Relaxed structures: I4/mcm Mo5Si3(101) on R-3c Zr3O(0001)

2 cells of Mo5Si3(101) on 4 of Zr3O(0001), with [010] along [10-10]; the film is strained by +4.5% and +1.5% in the plane and −2.0% along its normal. The learned potential PET-MAD placed the film on the substrate, for up to three pairs of terminations. DFT then relaxed up to 6 Å on each side of the interface, with the rest of the substrate held and the rest of the film rigid, and the same atoms of each slab alone.

The interface (60 Mo, 20 O, 36 Si and 60 Zr atoms), relaxed in r2SCAN+rVV10:
176
Lattice="0 9.7751 0 -11.2873 0 0 0 0 38.4" pbc="T T F"
O -8.463 1.625 6.975
O -2.82 1.625 6.975
O -11.285 6.513 6.975
O -5.642 6.513 6.975
Zr -7.583 0.042 7.979
Zr -1.939 0.042 7.979
Zr -10.277 1.647 7.984
Zr -4.634 1.647 7.984
Zr -7.536 3.182 7.986
Zr -1.893 3.182 7.986
Zr -10.405 4.929 7.979
Zr -4.761 4.929 7.979
Zr -7.455 6.535 7.984
Zr -1.812 6.535 7.984
Zr -10.358 8.069 7.986
Zr -4.714 8.069 7.986
O -11.283 3.254 9.257
O -5.639 3.254 9.257
O -8.461 8.141 9.257
O -2.818 8.141 9.257
Zr -6.532 1.625 10.504
Zr -0.888 1.625 10.504
Zr -9.436 3.298 10.51
Zr -3.792 3.298 10.51
Zr -6.609 4.83 10.507
Zr -0.966 4.83 10.507
Zr -9.354 6.513 10.504
Zr -3.71 6.513 10.504
Zr -6.614 8.185 10.51
Zr -0.97 8.185 10.51
Zr -9.431 9.717 10.507
Zr -3.787 9.717 10.507
O -5.644 0 11.79
O 0 0 11.79
O -8.466 4.888 11.79
O -2.822 4.888 11.79
Zr -7.503 0.039 13.085
Zr -1.859 0.039 13.085
Zr -10.324 1.591 13.085
Zr -4.681 1.591 13.085
Zr -7.569 3.258 13.085
Zr -1.926 3.258 13.085
Zr -10.324 4.926 13.085
Zr -4.681 4.926 13.085
Zr -7.503 6.478 13.085
Zr -1.859 6.478 13.085
Zr -10.391 8.146 13.085
Zr -4.748 8.146 13.085
O -8.471 1.64 14.358
O -2.822 1.606 14.374
O -11.267 6.531 14.371
O -5.629 6.516 14.407
Zr -9.363 0.043 15.642
Zr -6.64 1.706 15.641
Zr -9.435 3.227 15.635
Zr -3.791 3.177 15.64
Zr -0.904 4.923 15.642
Zr -9.371 6.629 15.623
Zr -0.962 1.695 15.673
Zr -6.551 4.904 15.719
Zr -3.748 6.527 15.71
Zr -6.571 8.126 15.707
Zr -0.979 8.083 15.706
Zr -3.713 9.712 15.654
O -5.652 3.252 16.944
O -0.01 3.341 16.904
O -8.403 8.221 16.949
O -2.821 8.089 17.015
Zr -4.86 1.403 18.02
Zr -10.235 4.991 18.068
Zr -10.336 8.287 18.091
Zr -1.979 0.079 18.229
Zr -10.498 1.75 18.277
Zr -1.804 3.334 18.34
Zr -4.538 4.709 18.272
Zr -7.655 0.067 18.361
Zr -7.623 6.54 18.401
Zr -4.691 8.059 18.351
Zr -7.432 3.217 18.458
Zr -1.742 6.656 18.62
Mo -4.29 2.311 20.292
Mo -10.198 6.912 20.32
Si -0.328 4.792 20.384
Si -3.86 6.509 20.449
Mo -0.008 9.532 20.449
Si -5.742 9.762 20.439
Si -9.218 1.583 20.507
Mo -5.841 4.784 20.54
Mo -9 4.21 20.598
Mo -3.183 9.02 20.639
Si -1.929 1.573 20.724
Mo -2.784 4.255 20.896
Mo -8.329 8.888 20.867
Si -7.845 6.415 21.128
Mo -6.966 2.128 21.424
Mo -1.449 6.974 21.533
Mo -0.012 2.637 21.969
Mo -5.705 7.553 22.005
Si -4.907 3.249 22.537
Si -10.569 8.114 22.551
Mo -4.407 0.702 22.713
Mo -10.044 5.548 22.719
Mo -1.299 9.729 22.663
Mo -6.934 4.802 22.76
Si -1.245 4.781 22.796
Si -6.901 9.707 22.757
Mo -9.531 0.682 22.922
Mo -3.94 5.612 22.964
Si -8.992 3.161 23.066
Si -3.394 8.095 23.11
Mo -2.589 2.617 23.474
Mo -8.277 7.511 23.535
Mo -6.851 2.128 24.187
Mo -1.223 7.016 24.203
Si -0.391 1.567 24.478
Si -6.063 6.464 24.537
Mo -11.145 4.016 24.819
Mo -5.506 8.923 24.792
Mo -8.126 4.809 24.911
Si -2.463 4.809 24.911
Si -8.1 9.711 24.908
Mo -2.458 9.719 24.885
Mo -5.074 4.085 25.04
Mo -10.727 8.984 25.024
Si -4.585 1.582 25.262
Si -10.229 6.47 25.262
Mo -9.39 2.139 25.643
Mo -3.746 7.026 25.643
Mo -2.361 2.62 26.303
Mo -8.005 7.508 26.303
Si -7.16 3.174 26.681
Si -1.516 8.061 26.681
Mo -6.675 0.677 26.936
Mo -1.031 5.564 26.936
Mo -9.278 4.806 27.046
Si -3.671 4.84 27.021
Si -9.314 9.727 27.021
Mo -3.635 9.694 27.046
Mo -0.604 0.702 27.137
Mo -6.248 5.59 27.137
Si -0.075 3.17 27.418
Si -5.719 8.057 27.418
Mo -4.888 2.621 27.783
Mo -10.531 7.508 27.783
Mo -9.204 2.114 28.495
Mo -3.56 7.001 28.495
Si -2.726 1.619 28.814
Si -8.37 6.506 28.814
Mo -2.213 4.107 28.983
Mo -7.857 8.995 28.983
Si -4.877 4.825 29.152
Si -10.521 9.713 29.152
Si -6.819 1.558 29.335
Mo -7.401 4.111 29.276
Mo -10.457 4.81 29.257
Si -1.175 6.445 29.335
Mo -1.757 8.998 29.276
Mo -4.813 9.698 29.257
Mo -0.454 2.123 29.99
Mo -6.098 7.011 29.99
Mo -4.694 2.676 30.553
Mo -10.338 7.564 30.553
Mo -9.005 0.626 30.974
Mo -3.361 5.514 30.974
Mo -2.806 0.582 31.192
Si -9.749 3.197 31.182
Mo -8.449 5.47 31.192
Si -4.105 8.085 31.182
Mo -6.143 0.057 31.291
Mo -0.499 4.945 31.291
Si -2.338 3.17 31.447
Si -7.982 8.058 31.447
Mo -7.296 2.697 31.48
Si -5.918 4.859 31.453
Mo -1.653 7.585 31.48
Si -0.275 9.747 31.453

The strained slab of I4/mcm Mo5Si3(101) alone (60 Mo and 36 Si atoms), relaxed in r2SCAN+rVV10:
96
Lattice="0 9.7751 0 -11.2873 0 0 0 0 25.6" pbc="T T F"
Si -9.412 1.631 7.318
Mo -4.46 2.159 7.31
Si -0.161 4.861 7.285
Si -3.768 6.519 7.318
Mo -10.103 7.047 7.31
Si -5.804 9.748 7.285
Mo -5.583 4.679 7.445
Mo -11.227 9.566 7.445
Si -2.008 1.638 7.575
Mo -8.874 4.221 7.589
Si -7.652 6.525 7.575
Mo -3.23 9.109 7.589
Mo -2.681 4.192 7.758
Mo -8.325 9.08 7.758
Mo -7.045 2.105 8.237
Mo -1.402 6.993 8.237
Mo -0.004 2.676 8.793
Mo -5.648 7.563 8.793
Mo -1.295 0 9.463
Mo -4.363 0.689 9.493
Si -4.949 3.258 9.459
Mo -6.939 4.888 9.463
Mo -10.007 5.576 9.493
Si -10.593 8.145 9.459
Si -1.227 4.827 9.613
Si -6.87 9.714 9.613
Mo -9.522 0.695 9.771
Mo -3.878 5.582 9.771
Si -8.995 3.181 9.95
Si -3.352 8.069 9.95
Mo -2.586 2.639 10.279
Mo -8.23 7.527 10.28
Mo -6.869 2.152 11
Mo -1.225 7.04 11
Si -0.4 1.598 11.309
Si -6.044 6.485 11.309
Mo -11.143 4.035 11.624
Mo -5.499 8.922 11.624
Si -2.444 4.824 11.739
Mo -8.118 4.858 11.716
Si -8.088 9.712 11.739
Mo -2.474 9.746 11.716
Mo -5.101 4.129 11.866
Mo -10.744 9.016 11.866
Si -4.578 1.611 12.083
Si -10.222 6.499 12.083
Mo -9.383 2.168 12.464
Mo -3.74 7.055 12.464
Mo -2.354 2.649 13.124
Mo -7.998 7.537 13.124
Si -7.154 3.203 13.502
Si -1.51 8.09 13.502
Mo -6.668 0.706 13.756
Si -3.664 4.869 13.842
Mo -1.025 5.593 13.756
Si -9.308 9.756 13.842
Mo -9.272 4.835 13.867
Mo -3.628 9.723 13.867
Mo -0.598 0.731 13.958
Mo -6.241 5.619 13.958
Si -0.068 3.199 14.239
Si -5.712 8.086 14.239
Mo -4.881 2.65 14.603
Mo -10.525 7.537 14.603
Mo -9.197 2.143 15.316
Mo -3.554 7.03 15.316
Si -2.72 1.648 15.635
Si -8.363 6.535 15.635
Mo -2.207 4.136 15.804
Mo -7.85 9.024 15.804
Si -4.87 4.854 15.973
Si -10.514 9.742 15.973
Mo -7.394 4.139 16.096
Mo -10.45 4.839 16.078
Mo -1.75 9.027 16.096
Mo -4.807 9.727 16.078
Si -6.812 1.586 16.156
Si -1.169 6.474 16.156
Mo -0.448 2.152 16.811
Mo -6.091 7.04 16.811
Mo -4.688 2.705 17.374
Mo -10.331 7.593 17.374
Mo -8.998 0.655 17.794
Mo -3.354 5.543 17.794
Mo -2.799 0.611 18.013
Si -9.742 3.226 18.003
Mo -8.443 5.498 18.013
Si -4.099 8.114 18.003
Mo -6.136 0.086 18.112
Mo -0.493 4.974 18.112
Si -0.268 0.001 18.274
Mo -7.29 2.726 18.301
Si -2.331 3.199 18.267
Si -5.912 4.888 18.274
Mo -1.646 7.614 18.301
Si -7.975 8.087 18.267

The interface (60 Mo, 20 O, 36 Si and 60 Zr atoms), relaxed in r2SCAN+rVV10:
176
Lattice="0 9.7751 0 -11.2873 0 0 0 0 38.4" pbc="T T F"
O -8.463 1.625 6.696
O -2.82 1.625 6.696
O -11.285 6.513 6.696
O -5.642 6.513 6.696
Zr -7.583 0.042 7.701
Zr -1.939 0.042 7.701
Zr -10.277 1.647 7.706
Zr -4.634 1.647 7.706
Zr -7.536 3.182 7.708
Zr -1.893 3.182 7.708
Zr -10.405 4.929 7.701
Zr -4.761 4.929 7.701
Zr -7.455 6.535 7.706
Zr -1.812 6.535 7.706
Zr -10.358 8.069 7.708
Zr -4.714 8.069 7.708
O -11.283 3.254 8.979
O -5.639 3.254 8.979
O -8.461 8.141 8.979
O -2.818 8.141 8.979
Zr -6.532 1.625 10.225
Zr -0.888 1.625 10.225
Zr -9.436 3.298 10.232
Zr -3.792 3.298 10.232
Zr -6.609 4.83 10.228
Zr -0.966 4.83 10.228
Zr -9.354 6.513 10.225
Zr -3.71 6.513 10.225
Zr -6.614 8.185 10.232
Zr -0.97 8.185 10.232
Zr -9.431 9.717 10.228
Zr -3.787 9.717 10.228
O -5.644 0 11.511
O 0 0 11.511
O -8.466 4.888 11.511
O -2.822 4.888 11.511
Zr -7.503 0.039 12.806
Zr -1.859 0.039 12.806
Zr -10.324 1.591 12.806
Zr -4.681 1.591 12.806
Zr -7.569 3.258 12.806
Zr -1.926 3.258 12.806
Zr -10.324 4.926 12.806
Zr -4.681 4.926 12.806
Zr -7.503 6.478 12.806
Zr -1.859 6.478 12.806
Zr -10.391 8.146 12.806
Zr -4.748 8.146 12.806
O -8.458 1.628 14.116
O -2.801 1.634 14.084
O -5.691 6.502 14.097
O -0.021 6.508 14.09
Zr -3.841 6.573 15.316
Zr -0.954 8.166 15.31
Zr -3.713 9.758 15.294
Zr -6.571 1.61 15.384
Zr -0.931 1.755 15.391
Zr -3.71 3.216 15.416
Zr -9.342 3.28 15.392
Zr -6.468 4.799 15.425
Zr -9.484 6.611 15.379
Zr -6.641 8.11 15.435
Zr -9.303 0.013 15.491
Zr -0.854 4.875 15.458
O -2.868 8.16 16.54
O -5.512 3.151 16.744
O -11.171 3.28 16.664
O -8.513 8.15 16.775
Zr -1.947 6.573 17.704
Zr -1.94 0.115 17.763
Zr -7.699 6.32 17.816
Zr -4.712 1.4 17.95
Zr -10.368 1.629 17.955
Zr -7.394 3.067 18.022
Zr -4.664 4.868 18.038
Zr -4.663 8.038 18.018
Zr -10.285 4.777 18.127
Zr -10.481 8.084 18.079
Zr -7.643 9.374 18.572
Zr -1.83 3.651 18.991
Si -8.249 4.668 19.994
Si -0.55 6.176 19.967
Mo -6.246 6.357 20.011
Mo -0.81 1.144 20.101
Si -6.34 1.47 20.084
Mo -3.143 6.83 20.137
Si -2.89 9.383 20.106
Mo -8.929 2.194 20.24
Mo -3.733 2.125 20.385
Mo -9.313 6.937 20.354
Si -9.8 9.537 20.403
Si -4.094 4.598 20.671
Mo -10.661 4.095 20.975
Mo -5.172 9.04 20.95
Mo -0.66 8.432 21.422
Mo -6.349 3.624 21.502
Si -7.261 7.889 21.79
Si -1.568 2.981 21.851
Mo -7.714 0.582 22.152
Mo -10.787 1.378 22.238
Mo -2.009 5.483 22.189
Mo -5.146 6.334 22.238
Si -5.165 1.43 22.286
Si -10.785 6.289 22.27
Mo -8.15 5.556 22.449
Mo -2.517 0.647 22.471
Si -3.014 7.937 22.571
Si -8.642 3.05 22.672
Mo -9.483 8.499 23.001
Mo -3.798 3.595 23.07
Mo -10.871 4.089 23.713
Mo -5.227 8.974 23.692
Si -6.018 4.655 24.029
Si -0.393 9.524 24.008
Mo -6.567 2.164 24.272
Mo -0.918 7.048 24.278
Mo -9.614 1.403 24.393
Si -3.969 1.384 24.422
Si -9.607 6.291 24.414
Mo -3.962 6.317 24.387
Mo -1.345 2.158 24.508
Mo -6.995 7.057 24.49
Si -7.531 9.554 24.746
Si -1.879 4.663 24.762
Mo -8.309 4.089 25.14
Mo -2.666 8.977 25.14
Mo -4.051 3.607 25.8
Mo -9.695 8.495 25.8
Si -10.539 3.054 26.178
Si -4.896 7.942 26.178
Mo -5.381 0.664 26.433
Mo -11.024 5.551 26.433
Mo -8.429 1.41 26.537
Si -2.779 1.412 26.536
Si -8.422 6.3 26.536
Mo -2.786 6.297 26.537
Mo -0.179 0.656 26.64
Mo -5.823 5.543 26.64
Si -6.355 3.037 26.839
Si -0.712 7.925 26.839
Mo -1.515 3.607 27.273
Mo -7.159 8.495 27.273
Mo -8.494 4.102 27.918
Mo -2.85 8.99 27.918
Si -3.655 4.622 28.324
Si -9.299 9.51 28.324
Mo -4.218 2.122 28.517
Mo -9.862 7.009 28.517
Mo -7.211 1.407 28.723
Si -1.581 1.414 28.668
Si -7.224 6.302 28.668
Mo -1.568 6.295 28.723
Mo -10.311 2.106 28.794
Mo -4.668 6.993 28.794
Si -10.835 4.644 28.893
Si -5.191 9.531 28.893
Mo -5.981 4.073 29.359
Mo -0.337 8.96 29.359
Mo -1.708 3.599 30.047
Mo -7.352 8.487 30.047
Mo -3.07 0.603 30.519
Mo -8.714 5.491 30.519
Si -8.138 2.934 30.55
Si -2.494 7.821 30.55
Mo -9.378 0.688 30.754
Mo -5.912 1.395 30.818
Mo -3.735 5.575 30.754
Mo -0.269 6.283 30.818
Si -0.563 1.465 30.987
Si -6.206 6.353 30.987
Si -3.95 2.998 31.108
Mo -10.488 3.612 31.128
Si -9.594 7.886 31.108
Mo -4.845 8.499 31.128
Mo -6.158 3.991 31.764
Mo -0.515 8.879 31.764

The strained slab of I4/mcm Mo5Si3(101) alone (60 Mo and 36 Si atoms), relaxed in r2SCAN+rVV10:
96
Lattice="0 9.7751 0 -11.2873 0 0 0 0 25.6" pbc="T T F"
Si -8.312 4.487 6.917
Si -2.668 9.375 6.917
Si -6.258 1.351 7.002
Si -0.614 6.239 7.002
Mo -0.766 1.29 7.09
Mo -6.41 6.178 7.09
Mo -8.786 2.003 7.206
Mo -3.142 6.891 7.206
Si -4.095 4.503 7.344
Si -9.739 9.391 7.344
Mo -3.64 1.95 7.394
Mo -9.283 6.838 7.394
Mo -10.606 4.157 7.961
Mo -4.962 9.045 7.961
Mo -6.318 3.618 8.369
Mo -0.674 8.506 8.37
Si -1.518 3.008 8.751
Si -7.161 7.896 8.752
Mo -7.7 0.615 9.089
Mo -10.763 1.333 9.064
Mo -2.057 5.503 9.089
Mo -5.119 6.221 9.063
Si -5.17 1.433 9.206
Si -10.813 6.321 9.206
Mo -2.498 0.641 9.377
Mo -8.141 5.528 9.377
Si -8.641 3.038 9.528
Si -2.997 7.926 9.529
Mo -3.776 3.576 9.898
Mo -9.42 8.463 9.898
Mo -10.833 4.061 10.566
Mo -5.19 8.948 10.566
Si -5.982 4.63 10.933
Si -0.338 9.518 10.933
Mo -6.535 2.166 11.194
Mo -0.891 7.054 11.194
Mo -9.575 1.392 11.301
Si -3.944 1.383 11.335
Si -9.587 6.271 11.335
Mo -3.932 6.28 11.301
Mo -1.317 2.132 11.401
Mo -6.961 7.019 11.401
Si -1.855 4.64 11.668
Si -7.498 9.527 11.668
Mo -8.287 4.066 12.05
Mo -2.643 8.953 12.05
Mo -4.028 3.584 12.71
Mo -9.672 8.472 12.71
Si -10.516 3.031 13.088
Si -4.873 7.918 13.088
Mo -5.358 0.64 13.343
Mo -11.002 5.528 13.343
Mo -8.407 1.386 13.447
Si -2.756 1.389 13.447
Si -8.399 6.276 13.447
Mo -2.763 6.274 13.447
Mo -0.157 0.632 13.55
Mo -5.8 5.52 13.55
Si -6.333 3.014 13.75
Si -0.689 7.901 13.75
Mo -1.493 3.584 14.183
Mo -7.136 8.471 14.183
Mo -8.471 4.079 14.828
Mo -2.827 8.966 14.828
Si -3.633 4.599 15.234
Si -9.276 9.486 15.234
Mo -4.195 2.098 15.428
Mo -9.839 6.986 15.428
Mo -7.189 1.384 15.633
Si -1.558 1.391 15.579
Si -7.202 6.278 15.579
Mo -1.545 6.271 15.633
Mo -10.289 2.082 15.704
Mo -4.645 6.97 15.704
Si -10.812 4.62 15.803
Si -5.168 9.508 15.803
Mo -5.958 4.05 16.27
Mo -0.314 8.937 16.27
Mo -1.685 3.576 16.958
Mo -7.329 8.463 16.958
Mo -3.047 0.58 17.429
Mo -8.691 5.468 17.429
Si -8.115 2.91 17.46
Si -2.471 7.798 17.46
Mo -9.356 0.664 17.665
Mo -5.89 1.372 17.729
Mo -3.712 5.552 17.665
Mo -0.246 6.26 17.729
Si -0.54 1.442 17.897
Si -6.184 6.329 17.897
Si -3.927 2.974 18.018
Mo -10.465 3.588 18.038
Si -9.571 7.862 18.018
Mo -4.822 8.476 18.038
Mo -6.136 3.967 18.674
Mo -0.492 8.855 18.674

The interface (60 Mo, 20 O, 36 Si and 60 Zr atoms), relaxed in r2SCAN+rVV10:
176
Lattice="0 9.7751 0 -11.2873 0 0 0 0 38.4" pbc="T T F"
O -8.463 1.625 6.874
O -2.82 1.625 6.874
O -11.285 6.513 6.874
O -5.642 6.513 6.874
Zr -7.583 0.042 7.878
Zr -1.939 0.042 7.878
Zr -10.277 1.647 7.883
Zr -4.634 1.647 7.883
Zr -7.536 3.182 7.885
Zr -1.893 3.182 7.885
Zr -10.405 4.929 7.878
Zr -4.761 4.929 7.878
Zr -7.455 6.535 7.883
Zr -1.812 6.535 7.883
Zr -10.358 8.069 7.885
Zr -4.714 8.069 7.885
O -11.283 3.254 9.156
O -5.639 3.254 9.156
O -8.461 8.141 9.156
O -2.818 8.141 9.156
Zr -6.532 1.625 10.402
Zr -0.888 1.625 10.402
Zr -9.436 3.298 10.409
Zr -3.792 3.298 10.409
Zr -6.609 4.83 10.405
Zr -0.966 4.83 10.405
Zr -9.354 6.513 10.402
Zr -3.71 6.513 10.402
Zr -6.614 8.185 10.409
Zr -0.97 8.185 10.409
Zr -9.431 9.717 10.405
Zr -3.787 9.717 10.405
O -5.644 0 11.689
O 0 0 11.689
O -8.466 4.888 11.689
O -2.822 4.888 11.689
Zr -7.503 0.039 12.984
Zr -1.859 0.039 12.984
Zr -10.324 1.591 12.984
Zr -4.681 1.591 12.984
Zr -7.569 3.258 12.984
Zr -1.926 3.258 12.984
Zr -10.324 4.926 12.984
Zr -4.681 4.926 12.984
Zr -7.503 6.478 12.984
Zr -1.859 6.478 12.984
Zr -10.391 8.146 12.984
Zr -4.748 8.146 12.984
O -8.5 1.629 14.264
O -2.829 1.596 14.267
O -11.261 6.509 14.273
O -5.628 6.545 14.297
Zr -0.963 1.647 15.549
Zr -6.682 1.71 15.547
Zr -3.819 3.194 15.49
Zr -9.467 3.265 15.5
Zr -0.955 4.88 15.508
Zr -9.344 0.005 15.596
Zr -6.536 4.935 15.57
Zr -3.755 6.53 15.598
Zr -9.359 6.588 15.579
Zr -6.563 8.186 15.629
Zr -3.609 9.689 15.565
Zr -0.917 7.995 15.68
O -5.721 3.266 16.801
O -0.097 3.288 16.784
O -2.727 8.04 16.939
O -8.429 8.225 16.924
Zr -4.781 1.499 17.845
Zr -10.156 1.926 18
Zr -10.656 5.069 17.966
Zr -4.679 4.707 18.154
Zr -4.623 8.106 18.157
Zr -1.724 9.61 18.231
Zr -1.842 3.045 18.281
Zr -7.278 6.755 18.311
Zr -10.273 8.204 18.27
Zr -7.589 0.081 18.448
Zr -7.415 3.302 18.356
Zr -2.031 6.39 18.665
Mo -8.909 5.46 19.818
Mo -3.482 0.762 19.924
Mo -10.443 0.883 20.32
Si -5.75 1.887 20.315
Mo -4.727 6.148 20.422
Si -11.107 6.575 20.451
Si -9.177 3.132 20.619
Mo -3.586 3.53 20.57
Si -3.269 8.145 20.57
Mo -0.381 4.059 20.658
Mo -9.067 8.257 20.695
Mo -5.895 8.981 20.705
Mo -0.811 8.844 20.947
Si -1.432 1.763 20.994
Mo -6.54 4.229 20.962
Si -7.042 6.711 21.161
Mo -7.832 1.137 21.552
Mo -2.112 6.037 21.647
Mo -9.237 5.534 22.323
Mo -3.592 0.662 22.351
Si -9.954 0.063 22.663
Si -4.291 4.944 22.665
Mo -2.301 3.322 22.83
Mo -4.83 7.516 22.843
Mo -10.477 2.583 22.857
Si -7.933 3.353 22.898
Mo -7.956 8.233 22.902
Si -2.291 8.249 22.939
Mo -5.331 2.562 23.047
Mo -10.948 7.439 23.072
Si -5.928 0.085 23.251
Si -0.244 4.93 23.251
Mo -0.967 0.647 23.644
Mo -6.598 5.56 23.636
Mo -8.019 1.153 24.33
Mo -2.36 6.034 24.353
Si -3.15 1.729 24.735
Si -8.804 6.589 24.741
Mo -9.344 4.08 24.956
Mo -3.7 9.007 24.971
Si -6.754 3.335 25.058
Mo -1.107 3.338 25.06
Mo -6.751 8.225 25.06
Si -1.11 8.222 25.058
Mo -4.152 4.083 25.159
Mo -9.795 8.971 25.159
Si -10.286 1.694 25.417
Si -4.643 6.581 25.417
Mo -5.481 1.137 25.798
Mo -11.125 6.025 25.798
Mo -1.223 0.655 26.458
Mo -6.867 5.543 26.458
Si -7.711 0.102 26.836
Si -2.068 4.99 26.836
Mo -8.199 2.598 27.095
Mo -2.555 7.486 27.095
Mo -11.24 3.349 27.193
Si -5.56 3.339 27.164
Si -11.204 8.227 27.164
Mo -5.596 8.237 27.193
Mo -2.975 2.591 27.295
Mo -8.619 7.478 27.295
Si -3.52 0.119 27.539
Si -9.164 5.007 27.539
Mo -9.989 0.664 27.943
Mo -4.346 5.551 27.943
Mo -5.715 1.168 28.6
Mo -0.071 6.055 28.6
Si -0.888 1.672 28.984
Si -6.532 6.56 28.984
Mo -7.027 4.068 29.115
Mo -1.383 8.956 29.115
Si -4.356 3.321 29.291
Si -10 8.208 29.291
Mo -10.032 3.379 29.367
Mo -1.82 4.069 29.426
Mo -4.388 8.266 29.367
Mo -7.464 8.957 29.426
Si -8.023 1.69 29.695
Si -2.379 6.578 29.695
Mo -3.202 1.128 30.12
Mo -8.846 6.016 30.12
Mo -10.224 0.591 30.581
Mo -4.58 5.478 30.581
Si -5.38 0.175 31.13
Mo -5.924 2.752 31.092
Si -11.023 5.062 31.13
Mo -0.281 7.639 31.092
Mo -0.768 2.722 31.312
Mo -6.412 7.61 31.312
Mo -8.793 3.424 31.392
Mo -3.15 8.311 31.392
Si -3.305 3.35 31.508
Si -8.949 8.238 31.508
Si -1.252 0.203 31.579
Si -6.896 5.09 31.579

The strained slab of I4/mcm Mo5Si3(101) alone (60 Mo and 36 Si atoms), relaxed in r2SCAN+rVV10:
96
Lattice="0 9.7751 0 -11.2873 0 0 0 0 25.6" pbc="T T F"
Mo -3.475 0.628 6.959
Mo -9.12 5.516 6.959
Si -5.614 1.801 7.562
Si -8.98 3.14 7.598
Si -11.258 6.689 7.562
Si -3.336 8.027 7.598
Mo -10.434 1.052 7.662
Mo -4.791 5.94 7.662
Mo -3.672 3.393 7.835
Mo -9.316 8.281 7.835
Si -1.509 1.853 7.93
Si -7.153 6.74 7.928
Mo -0.155 4.066 7.951
Mo -5.799 8.953 7.951
Mo -6.597 4.177 8.095
Mo -0.955 9.065 8.094
Mo -7.805 1.124 8.664
Mo -2.162 6.011 8.664
Mo -3.546 0.673 9.345
Mo -9.19 5.561 9.345
Si -9.901 0.032 9.838
Si -4.258 4.919 9.838
Mo -10.455 2.626 9.892
Mo -2.276 3.282 9.931
Mo -4.811 7.513 9.892
Mo -7.919 8.169 9.93
Si -7.908 3.331 10.007
Si -2.264 8.219 10.007
Mo -5.321 2.579 10.164
Mo -10.964 7.467 10.164
Si -5.877 0.089 10.364
Si -0.234 4.977 10.365
Mo -0.961 0.646 10.719
Mo -6.605 5.534 10.719
Mo -7.969 1.127 11.442
Mo -2.326 6.015 11.442
Si -3.118 1.706 11.828
Si -8.762 6.593 11.828
Mo -9.299 4.086 12.049
Mo -3.655 8.973 12.049
Si -6.714 3.325 12.154
Mo -1.068 3.328 12.155
Mo -6.711 8.216 12.155
Si -1.07 8.213 12.154
Mo -4.112 4.074 12.255
Mo -9.755 8.961 12.255
Si -10.247 1.684 12.512
Si -4.603 6.572 12.512
Mo -5.442 1.127 12.893
Mo -11.085 6.015 12.893
Mo -1.183 0.646 13.553
Mo -6.827 5.533 13.553
Si -7.671 0.093 13.931
Si -2.028 4.98 13.931
Mo -8.159 2.588 14.19
Mo -2.515 7.476 14.19
Mo -11.2 3.34 14.288
Si -5.52 3.329 14.259
Si -11.164 8.217 14.259
Mo -5.556 8.227 14.288
Mo -2.936 2.581 14.391
Mo -8.579 7.468 14.391
Si -3.48 0.109 14.635
Si -9.124 4.997 14.635
Mo -9.949 0.654 15.039
Mo -4.306 5.541 15.039
Mo -5.675 1.158 15.696
Mo -0.032 6.045 15.696
Si -0.849 1.663 16.079
Si -6.492 6.55 16.079
Mo -6.987 4.058 16.211
Mo -1.343 8.946 16.211
Si -4.316 3.311 16.386
Si -9.96 8.199 16.386
Mo -9.992 3.369 16.462
Mo -1.78 4.06 16.521
Mo -4.349 8.257 16.462
Mo -7.424 8.947 16.521
Si -7.983 1.681 16.79
Si -2.339 6.568 16.79
Mo -3.162 1.119 17.215
Mo -8.806 6.006 17.215
Mo -10.184 0.581 17.677
Mo -4.54 5.469 17.677
Si -5.34 0.165 18.225
Mo -5.884 2.742 18.188
Si -10.984 5.053 18.225
Mo -0.241 7.63 18.188
Mo -0.728 2.713 18.408
Mo -6.372 7.6 18.408
Mo -8.754 3.414 18.487
Mo -3.11 8.302 18.487
Si -3.265 3.34 18.604
Si -8.909 8.228 18.604
Si -1.213 0.193 18.674
Si -6.856 5.08 18.674
